Relaxed structures from a DFT study of these cases:
- WCl5 adsorbed on a full inhibitor layer of acetylacetone (enol) (bound by Hacac → C5H7O2* + ½ H2; 3.4 per nm²) on bare TiN(100)
- the reaction WCl5 → WCl4* + Cl* at a full inhibitor layer of acetylacetone (enol) (bound by Hacac → C5H7O2* + ½ H2; 3.4 per nm²) on bare TiN(100)
- the reaction [C5H7O2]* + WCl5 → Cl* + [C5H7O2]WCl4* at a full inhibitor layer of acetylacetone (enol) (bound by Hacac → C5H7O2* + ½ H2; 3.4 per nm²) on bare TiN(100)
- WCl5 adsorbed on a full inhibitor layer of acetylacetone (enol) (bound by Hacac → C5H7O2* + ½ H2; 3.4 per nm²), less one molecule per cell, on bare TiN(100)
- the reaction WCl5 → WCl4* + Cl* at a full inhibitor layer of acetylacetone (enol) (bound by Hacac → C5H7O2* + ½ H2; 3.4 per nm²), less one molecule per cell, on bare TiN(100)

They can include metastable forms and reference structures, such as a clean host or a free molecule. Learned potentials proposed many of the starting structures, and made any amorphous part.

A slab (C30Cl5H42N80O12Ti80W, net moment 0.1 μB), relaxed in r2SCAN+rVV10 with the first 80 atoms held:
250
Lattice="13.3585 0 0 0 13.3585 0 0 0 30" pbc="T T F"
N 0 0 6
N 6.679 0 6
Ti 4.676 0.668 6
Ti 11.355 0.668 6
N 2.672 1.336 6
N 9.351 1.336 6
Ti 0.668 2.004 6
Ti 7.347 2.004 6
N 5.343 2.672 6
N 12.023 2.672 6
Ti 3.34 3.34 6
Ti 10.019 3.34 6
N 1.336 4.008 6
N 8.015 4.008 6
Ti 6.011 4.676 6
Ti 12.691 4.676 6
N 4.008 5.343 6
N 10.687 5.343 6
Ti 2.004 6.011 6
Ti 8.683 6.011 6
N 0 6.679 6
N 6.679 6.679 6
Ti 4.676 7.347 6
Ti 11.355 7.347 6
N 2.672 8.015 6
N 9.351 8.015 6
Ti 0.668 8.683 6
Ti 7.347 8.683 6
N 5.343 9.351 6
N 12.023 9.351 6
Ti 3.34 10.019 6
Ti 10.019 10.019 6
N 1.336 10.687 6
N 8.015 10.687 6
Ti 6.011 11.355 6
Ti 12.691 11.355 6
N 4.008 12.023 6
N 10.687 12.023 6
Ti 2.004 12.691 6
Ti 8.683 12.691 6
Ti 0 0 8.112
Ti 6.679 0 8.112
N 4.676 0.668 8.112
N 11.355 0.668 8.112
Ti 2.672 1.336 8.112
Ti 9.351 1.336 8.112
N 0.668 2.004 8.112
N 7.347 2.004 8.112
Ti 5.343 2.672 8.112
Ti 12.023 2.672 8.112
N 3.34 3.34 8.112
N 10.019 3.34 8.112
Ti 1.336 4.008 8.112
Ti 8.015 4.008 8.112
N 6.011 4.676 8.112
N 12.691 4.676 8.112
Ti 4.008 5.343 8.112
Ti 10.687 5.343 8.112
N 2.004 6.011 8.112
N 8.683 6.011 8.112
Ti 0 6.679 8.112
Ti 6.679 6.679 8.112
N 4.676 7.347 8.112
N 11.355 7.347 8.112
Ti 2.672 8.015 8.112
Ti 9.351 8.015 8.112
N 0.668 8.683 8.112
N 7.347 8.683 8.112
Ti 5.343 9.351 8.112
Ti 12.023 9.351 8.112
N 3.34 10.019 8.112
N 10.019 10.019 8.112
Ti 1.336 10.687 8.112
Ti 8.015 10.687 8.112
N 6.011 11.355 8.112
N 12.691 11.355 8.112
Ti 4.008 12.023 8.112
Ti 10.687 12.023 8.112
N 2.004 12.691 8.112
N 8.683 12.691 8.112
N 6.679 0.005 10.238
N 13.355 -0.001 10.239
Ti 4.638 0.657 10.211
Ti 11.321 0.668 10.224
Ti 0.693 1.99 10.228
Ti 7.382 2.011 10.225
N 5.351 2.671 10.236
N 12.025 2.671 10.241
Ti 3.337 3.342 10.212
Ti 9.999 3.332 10.243
N 1.339 4.012 10.235
Ti 6.023 4.701 10.229
Ti 12.699 4.685 10.216
N 10.683 5.342 10.243
Ti 2.015 6.037 10.217
Ti 8.666 6.019 10.234
Ti 4.661 7.334 10.241
Ti 11.341 7.355 10.243
Ti 0.694 8.669 10.225
Ti 7.372 8.661 10.23
N 5.342 9.345 10.243
N 12.022 9.35 10.243
Ti 3.312 10.025 10.224
Ti 9.992 10.029 10.227
Ti 6.015 11.351 10.221
Ti 12.69 11.351 10.226
Ti 2.027 12.683 10.218
Ti 8.71 12.686 10.222
N 2.671 1.334 10.263
N 9.352 1.335 10.272
N 8.013 4.012 10.264
N 4.01 5.341 10.258
N 6.671 6.685 10.275
N 13.356 6.682 10.256
N 2.679 8.021 10.277
N 9.354 8.015 10.274
N 1.328 10.687 10.257
N 8.009 10.687 10.257
N 4.013 12.014 10.254
N 10.693 12.018 10.261
Ti 0.001 0.007 12.218
Ti 6.677 -0.001 12.209
Ti 5.334 2.674 12.208
Ti 12.026 2.685 12.243
Ti 1.35 3.991 12.225
Ti 10.691 5.359 12.23
Ti 12.019 9.337 12.227
Ti 5.345 9.35 12.219
N 4.701 0.675 12.317
N 11.381 0.672 12.329
N 0.673 2.005 12.35
N 7.334 1.994 12.334
N 3.338 3.31 12.266
N 5.991 4.665 12.298
N 12.692 4.66 12.317
N 2.002 6.015 12.273
N 8.7 6.013 12.31
N 4.663 7.354 12.347
N 0.653 8.688 12.308
N 7.324 8.693 12.303
N 3.347 10.015 12.294
N 10.026 10.012 12.299
N 6.008 11.359 12.303
N 12.687 11.357 12.304
N 1.996 12.704 12.284
N 8.673 12.7 12.29
Ti 9.358 1.319 12.445
N 10.034 3.353 12.365
Ti 8.027 3.989 12.412
Ti 3.994 5.352 12.403
Ti 0.035 6.657 12.36
N 11.361 7.341 12.363
Ti 1.327 10.702 12.406
Ti 8.01 10.705 12.409
Ti 4.009 12.022 12.401
Ti 10.693 12.018 12.421
Ti 2.68 1.325 12.462
Ti 6.681 6.665 12.451
Ti 2.664 8.046 12.509
Ti 9.325 8.037 12.459
O 1.281 10.816 14.324
O 7.96 10.803 14.334
O 4.055 11.983 14.333
O 2.807 1.247 14.426
O 9.446 1.211 14.425
H 13.155 2.785 14.42
O 7.824 4.122 14.367
O 0.177 6.43 14.38
O 6.69 6.68 14.402
O 9.162 8.167 14.42
O 10.742 11.95 14.363
O 2.541 8.213 14.454
H 11.374 2.964 14.67
Cl 3.695 5.024 14.681
H 12.808 8.685 14.898
H 5.503 2.494 15.003
H 11.109 8.144 15.018
H 7.139 1.815 15.194
C 12.353 2.928 15.159
C 12.57 6.612 15.173
C 6.983 3.959 15.314
C 12.117 8.006 15.402
C 3.234 1.173 15.629
C 9.899 1.163 15.615
C 6.452 2.579 15.555
C 6.334 6.318 15.572
C 8.829 8.302 15.646
C 1.313 10.708 15.591
C 7.996 10.672 15.596
C 4.262 12.237 15.56
C 10.917 12.225 15.592
C 2.176 8.345 15.678
H 12.383 2.058 15.814
C 11.963 5.492 15.831
H 4.89 7.837 15.804
C 12.617 4.201 15.879
H 5.465 10.5 15.886
H 0.209 12.522 15.883
H 6.898 12.48 15.927
H 9.404 3.214 15.988
H 10.898 5.553 16.011
H 9.019 6.206 16.003
H 12.188 10.562 16.006
H 2.774 3.208 16.086
C 6.477 5.018 16.064
C 4.002 0.117 16.152
C 10.637 0.107 16.167
C 1.651 9.521 16.239
C 8.334 9.475 16.229
O 0.584 4.42 16.283
H 1.671 6.382 16.255
C 5.679 7.373 16.399
C 4.695 11.076 16.402
C 0.984 11.937 16.382
C 7.674 11.886 16.413
H 1.874 12.567 16.436
C 9.569 2.292 16.541
H 3.319 6.75 16.526
H 12.11 8.226 16.473
H 3.836 10.412 16.527
C 11.363 11.1 16.47
H 8.566 12.512 16.48
C 2.782 2.235 16.572
H 6.191 2.416 16.601
C 9.073 7.14 16.561
C 2.328 7.182 16.593
H 6.405 8.158 16.619
H 10.537 10.39 16.563
H 1.747 2.027 16.871
H 5.932 4.781 16.968
H 10.061 7.224 17.025
H 8.65 2.061 17.089
H 4.241 0.199 17.205
H 10.904 0.225 17.21
H 10.352 2.429 17.283
H 5.274 6.985 17.331
H 1.504 9.501 17.312
H 8.229 9.453 17.308
H 8.355 7.107 17.38
H 5.046 11.379 17.386
H 7.369 11.629 17.426
H 0.68 11.702 17.4
H 3.38 2.266 17.481
H 11.649 11.437 17.464
H 2.089 7.438 17.621
W 12.885 4.759 17.847
Cl 12.789 2.463 18.443
Cl 12.823 7.011 18.538
Cl 10.659 4.709 18.603
Cl 1.566 4.707 18.977

A slab (C25Cl5H35N80O10Ti80W), relaxed in r2SCAN+rVV10 with the first 80 atoms held:
236
Lattice="13.3585 0 0 0 13.3585 0 0 0 27.5" pbc="T T F"
N 0 0 6
N 6.679 0 6
Ti 4.676 0.668 6
Ti 11.355 0.668 6
N 2.672 1.336 6
N 9.351 1.336 6
Ti 0.668 2.004 6
Ti 7.347 2.004 6
N 5.343 2.672 6
N 12.023 2.672 6
Ti 3.34 3.34 6
Ti 10.019 3.34 6
N 1.336 4.008 6
N 8.015 4.008 6
Ti 6.011 4.676 6
Ti 12.691 4.676 6
N 4.008 5.343 6
N 10.687 5.343 6
Ti 2.004 6.011 6
Ti 8.683 6.011 6
N 0 6.679 6
N 6.679 6.679 6
Ti 4.676 7.347 6
Ti 11.355 7.347 6
N 2.672 8.015 6
N 9.351 8.015 6
Ti 0.668 8.683 6
Ti 7.347 8.683 6
N 5.343 9.351 6
N 12.023 9.351 6
Ti 3.34 10.019 6
Ti 10.019 10.019 6
N 1.336 10.687 6
N 8.015 10.687 6
Ti 6.011 11.355 6
Ti 12.691 11.355 6
N 4.008 12.023 6
N 10.687 12.023 6
Ti 2.004 12.691 6
Ti 8.683 12.691 6
Ti 0 0 8.112
Ti 6.679 0 8.112
N 4.676 0.668 8.112
N 11.355 0.668 8.112
Ti 2.672 1.336 8.112
Ti 9.351 1.336 8.112
N 0.668 2.004 8.112
N 7.347 2.004 8.112
Ti 5.343 2.672 8.112
Ti 12.023 2.672 8.112
N 3.34 3.34 8.112
N 10.019 3.34 8.112
Ti 1.336 4.008 8.112
Ti 8.015 4.008 8.112
N 6.011 4.676 8.112
N 12.691 4.676 8.112
Ti 4.008 5.343 8.112
Ti 10.687 5.343 8.112
N 2.004 6.011 8.112
N 8.683 6.011 8.112
Ti 0 6.679 8.112
Ti 6.679 6.679 8.112
N 4.676 7.347 8.112
N 11.355 7.347 8.112
Ti 2.672 8.015 8.112
Ti 9.351 8.015 8.112
N 0.668 8.683 8.112
N 7.347 8.683 8.112
Ti 5.343 9.351 8.112
Ti 12.023 9.351 8.112
N 3.34 10.019 8.112
N 10.019 10.019 8.112
Ti 1.336 10.687 8.112
Ti 8.015 10.687 8.112
N 6.011 11.355 8.112
N 12.691 11.355 8.112
Ti 4.008 12.023 8.112
Ti 10.687 12.023 8.112
N 2.004 12.691 8.112
N 8.683 12.691 8.112
N 6.678 0.007 10.246
Ti 4.643 0.658 10.213
Ti 11.321 0.651 10.213
N 9.35 1.334 10.246
Ti 0.703 2.008 10.223
Ti 7.374 2.01 10.217
N 5.343 2.671 10.229
N 12.026 2.672 10.23
Ti 3.307 3.338 10.221
Ti 9.989 3.344 10.202
Ti 6.038 4.684 10.213
Ti 12.729 4.691 10.222
N 4.004 5.344 10.238
N 10.692 5.35 10.237
Ti 1.978 6.025 10.231
Ti 8.656 6.015 10.217
Ti 4.674 7.355 10.234
Ti 11.373 7.377 10.238
Ti 0.674 8.669 10.248
Ti 7.368 8.668 10.204
N 5.34 9.35 10.244
Ti 3.316 10.028 10.229
Ti 12.684 11.329 10.248
Ti 6.007 11.355 10.216
Ti 2.026 12.68 10.223
Ti 8.7 12.673 10.219
N -0.001 13.356 10.241
N 2.674 1.332 10.257
N 1.337 4.011 10.262
N 8.012 4.011 10.255
N 6.67 6.679 10.259
N 13.355 6.685 10.278
N 2.673 8.016 10.269
N 9.36 8.018 10.257
N 12.016 9.358 10.264
Ti 9.997 10.044 10.302
N 1.33 10.686 10.267
N 8.016 10.685 10.279
N 4.012 12.017 10.262
N 10.689 12.016 10.281
Ti 6.69 0.003 12.24
Ti 13.356 -0.001 12.217
Ti 5.351 2.671 12.199
Ti 12.036 2.677 12.195
Ti 10.692 5.346 12.204
Ti 4.007 5.355 12.212
N 7.348 8.638 12.209
Ti 5.343 9.341 12.246
N 4.704 0.674 12.297
N 11.383 0.679 12.289
N 0.656 1.986 12.347
N 7.332 1.994 12.333
N 3.361 3.347 12.313
N 10.038 3.363 12.284
N 5.983 4.662 12.309
N 12.671 4.663 12.332
N 2.017 6.004 12.319
N 8.691 6.003 12.297
N 4.677 7.344 12.332
N 11.355 7.337 12.309
N 0.661 8.68 12.329
Ti 12.087 9.344 12.341
N 3.363 10.021 12.299
N 5.993 11.385 12.273
N 12.693 11.383 12.32
N 1.995 12.7 12.309
N 8.664 12.719 12.27
Ti 2.673 1.333 12.396
Ti 9.338 1.365 12.358
Ti 1.345 3.999 12.413
Ti 8.016 4.015 12.408
Ti 6.657 6.651 12.444
Ti 2.661 8.017 12.442
Ti 9.32 7.989 12.353
Ti 1.366 10.705 12.429
Ti 4.019 12.031 12.415
Ti 13.355 6.643 12.484
N 9.996 10.048 12.451
Ti 7.946 10.678 12.505
Ti 10.639 12.051 12.461
O 2.99 1.231 14.346
O 9.686 1.422 14.276
O 1.456 10.664 14.347
O 1.313 3.97 14.383
O 7.92 4.014 14.363
O 6.594 6.594 14.405
O 2.665 8.065 14.384
O 4.143 11.94 14.433
O 13.294 6.556 14.469
W 9.479 10.324 14.637
O 10.786 12.058 14.589
H 5.248 3.168 14.716
H 11.849 3.464 14.686
Cl 6.999 9.86 14.671
Cl 9.345 7.847 14.756
Cl 11.87 9.516 14.753
C 10.662 1.696 15.032
H 10.144 3.777 15.034
C 3.992 1.462 15.112
H 3.566 3.57 15.086
C 4.383 2.898 15.341
C 10.988 3.14 15.29
Cl 8.192 12.408 15.296
C 4.589 12.432 15.511
C 0.873 3.917 15.575
C 7.533 4.013 15.578
C 2.598 8.26 15.638
C 1.704 10.602 15.589
C 11.266 12.695 15.637
C 11.414 0.719 15.69
H 0.959 1.786 15.682
H 7.519 1.877 15.712
C 13.164 6.199 15.685
C 6.63 6.357 15.654
C 4.701 0.461 15.759
H 0.63 12.405 15.927
H 3.77 6.514 16.015
C 0.209 4.961 16.211
C 6.981 5.121 16.219
H 5.527 8.122 16.17
C 2.183 9.457 16.236
C 1.099 2.642 16.342
H 11.294 3.302 16.323
H 2.34 12.516 16.273
C 7.719 2.738 16.351
H 4.719 3.067 16.365
H 11.524 7.404 16.358
H 4.744 10.478 16.36
C 1.468 11.864 16.366
H 12.044 1.08 16.492
C 2.995 7.102 16.509
H 5.357 0.751 16.571
H 2.132 6.445 16.649
C 6.283 7.468 16.598
C 5.011 11.501 16.606
H 2.129 2.593 16.702
H 8.757 2.64 16.68
C 12.542 7.153 16.66
H 13.101 8.091 16.662
H 12.088 10.992 16.692
H 6.096 11.566 16.732
H 7.179 8.076 16.766
C 11.624 11.957 16.875
Cl 9.242 9.932 17.036
H 0.439 2.576 17.206
H 7.086 2.712 17.238
H 13.317 4.793 17.25
H 6.82 5.023 17.285
H 2.266 9.51 17.314
H 1.285 11.674 17.422
H 10.697 11.753 17.42
H 3.342 7.426 17.489
H 4.544 11.796 17.549
H 12.259 12.579 17.501
H 5.951 7.078 17.559
H 12.531 6.736 17.665

A slab (C25Cl5H35N80O10Ti80W, net moment 0.6 μB), relaxed in r2SCAN+rVV10 with the first 80 atoms held:
236
Lattice="13.3585 0 0 0 13.3585 0 0 0 27.5" pbc="T T F"
N 0 0 6
N 6.679 0 6
Ti 4.676 0.668 6
Ti 11.355 0.668 6
N 2.672 1.336 6
N 9.351 1.336 6
Ti 0.668 2.004 6
Ti 7.347 2.004 6
N 5.343 2.672 6
N 12.023 2.672 6
Ti 3.34 3.34 6
Ti 10.019 3.34 6
N 1.336 4.008 6
N 8.015 4.008 6
Ti 6.011 4.676 6
Ti 12.691 4.676 6
N 4.008 5.343 6
N 10.687 5.343 6
Ti 2.004 6.011 6
Ti 8.683 6.011 6
N 0 6.679 6
N 6.679 6.679 6
Ti 4.676 7.347 6
Ti 11.355 7.347 6
N 2.672 8.015 6
N 9.351 8.015 6
Ti 0.668 8.683 6
Ti 7.347 8.683 6
N 5.343 9.351 6
N 12.023 9.351 6
Ti 3.34 10.019 6
Ti 10.019 10.019 6
N 1.336 10.687 6
N 8.015 10.687 6
Ti 6.011 11.355 6
Ti 12.691 11.355 6
N 4.008 12.023 6
N 10.687 12.023 6
Ti 2.004 12.691 6
Ti 8.683 12.691 6
Ti 0 0 8.112
Ti 6.679 0 8.112
N 4.676 0.668 8.112
N 11.355 0.668 8.112
Ti 2.672 1.336 8.112
Ti 9.351 1.336 8.112
N 0.668 2.004 8.112
N 7.347 2.004 8.112
Ti 5.343 2.672 8.112
Ti 12.023 2.672 8.112
N 3.34 3.34 8.112
N 10.019 3.34 8.112
Ti 1.336 4.008 8.112
Ti 8.015 4.008 8.112
N 6.011 4.676 8.112
N 12.691 4.676 8.112
Ti 4.008 5.343 8.112
Ti 10.687 5.343 8.112
N 2.004 6.011 8.112
N 8.683 6.011 8.112
Ti 0 6.679 8.112
Ti 6.679 6.679 8.112
N 4.676 7.347 8.112
N 11.355 7.347 8.112
Ti 2.672 8.015 8.112
Ti 9.351 8.015 8.112
N 0.668 8.683 8.112
N 7.347 8.683 8.112
Ti 5.343 9.351 8.112
Ti 12.023 9.351 8.112
N 3.34 10.019 8.112
N 10.019 10.019 8.112
Ti 1.336 10.687 8.112
Ti 8.015 10.687 8.112
N 6.011 11.355 8.112
N 12.691 11.355 8.112
Ti 4.008 12.023 8.112
Ti 10.687 12.023 8.112
N 2.004 12.691 8.112
N 8.683 12.691 8.112
N 0.003 -0.001 10.241
Ti 4.644 0.658 10.206
Ti 11.327 0.653 10.212
N 9.352 1.333 10.245
Ti 0.702 2.014 10.218
Ti 7.375 2.012 10.208
N 5.343 2.673 10.222
N 12.024 2.67 10.23
Ti 3.305 3.335 10.209
Ti 9.986 3.338 10.208
Ti 6.038 4.69 10.215
Ti 12.724 4.689 10.218
N 4.005 5.349 10.237
N 10.687 5.347 10.236
Ti 1.974 6.02 10.226
Ti 8.649 6.015 10.218
Ti 4.683 7.374 10.23
Ti 11.371 7.373 10.234
Ti 0.679 8.671 10.235
Ti 7.347 8.677 10.238
Ti 3.333 10.024 10.235
Ti 5.993 11.326 10.229
Ti 12.685 11.332 10.235
Ti 2.029 12.678 10.222
Ti 8.709 12.677 10.212
N 6.679 13.356 10.238
N 2.674 1.331 10.25
N 1.334 4.012 10.257
N 8.011 4.011 10.253
N 6.669 6.685 10.275
N 13.352 6.682 10.276
N 2.673 8.013 10.267
N 9.351 8.018 10.262
N 5.34 9.348 10.257
N 12.023 9.354 10.26
N 1.335 10.688 10.268
N 8.015 10.685 10.272
N 4.014 12.019 10.268
N 10.693 12.015 10.283
Ti 10.012 10.04 10.372
Ti 0.011 0.007 12.214
Ti 6.679 0.009 12.207
Ti 5.35 2.672 12.188
Ti 12.033 2.672 12.198
Ti 4.004 5.345 12.205
Ti 10.686 5.333 12.203
N 4.708 0.679 12.289
N 11.384 0.69 12.303
N 0.655 1.987 12.341
N 7.327 1.985 12.317
N 3.358 3.352 12.294
N 10.032 3.352 12.294
N 5.977 4.664 12.313
N 12.666 4.658 12.326
N 2.006 5.996 12.312
N 8.686 5.994 12.301
N 4.66 7.32 12.311
N 11.355 7.333 12.311
N 0.666 8.679 12.28
N 7.341 8.681 12.307
N 3.343 10.026 12.272
N 6 11.373 12.286
N 12.704 11.393 12.325
N 2.002 12.709 12.313
N 8.676 12.718 12.284
Ti 2.673 1.347 12.379
Ti 9.333 1.361 12.36
Ti 1.339 4.001 12.408
Ti 8 4.005 12.404
Ti 2.633 7.994 12.435
Ti 9.32 7.954 12.353
Ti 5.318 9.336 12.421
Ti 12.077 9.359 12.373
N 10.028 10.012 12.382
Ti 1.381 10.708 12.429
Ti 8.001 10.714 12.425
Ti 4.021 12.055 12.441
Ti 6.656 6.649 12.482
Ti 13.338 6.632 12.479
Ti 10.68 12.06 12.477
O 2.999 1.355 14.325
O 9.581 1.386 14.32
O 2.504 8.017 14.346
O 1.541 10.671 14.345
O 1.298 3.948 14.377
O 7.853 3.93 14.351
O 6.696 6.55 14.449
O 4.142 12.126 14.45
O 13.255 6.507 14.469
W 10.002 10.197 14.493
H 5.197 3.373 14.673
H 11.745 3.547 14.686
Cl 9.393 7.854 14.726
Cl 5.233 9.275 14.687
O 10.728 12.146 14.706
Cl 12.256 9.465 14.762
Cl 7.828 11.146 14.787
H 10.013 3.828 14.929
C 10.583 1.752 15.017
C 3.987 1.631 15.087
H 3.511 3.73 15.062
C 10.854 3.218 15.24
C 4.346 3.078 15.307
C 4.588 12.621 15.528
C 0.876 3.89 15.576
C 7.546 3.954 15.588
C 2.555 8.206 15.6
C 1.757 10.571 15.592
C 11.42 0.846 15.658
H 1.04 1.761 15.71
H 7.432 1.822 15.718
C 13.112 6.143 15.682
C 6.885 6.365 15.696
C 11.307 12.814 15.67
C 4.706 0.65 15.755
H 0.819 12.451 15.899
H 4.013 6.719 15.951
C 0.193 4.92 16.213
H 7.209 8.418 16.228
C 2.171 9.396 16.228
H 4.688 3.253 16.328
H 11.097 3.408 16.287
C 7.156 5.106 16.259
H 2.368 6.219 16.335
H 11.467 7.398 16.27
H 12.098 1.263 16.39
C 1.144 2.631 16.357
C 7.675 2.669 16.359
C 3.074 7.051 16.401
C 1.557 11.823 16.394
H 2.484 12.397 16.428
H 5.997 11.318 16.478
H 5.33 0.959 16.584
H 8.707 2.526 16.69
H 2.173 2.626 16.727
C 12.428 7.059 16.655
C 6.792 7.514 16.66
H 4.332 10.849 16.689
H 12.222 11.156 16.732
C 4.994 11.712 16.651
H 13.034 7.954 16.808
H 5.748 7.729 16.896
Cl 9.778 9.949 16.922
C 11.817 12.148 16.903
H 0.483 2.556 17.22
H 7.042 2.676 17.245
H 13.304 4.746 17.251
H 7.101 5.042 17.338
H 2.276 9.436 17.304
H 3.233 7.303 17.448
H 1.254 11.609 17.417
H 12.558 12.793 17.369
H 12.282 6.566 17.614
H 7.321 7.271 17.581
H 10.984 12.034 17.598
H 4.986 12.249 17.599
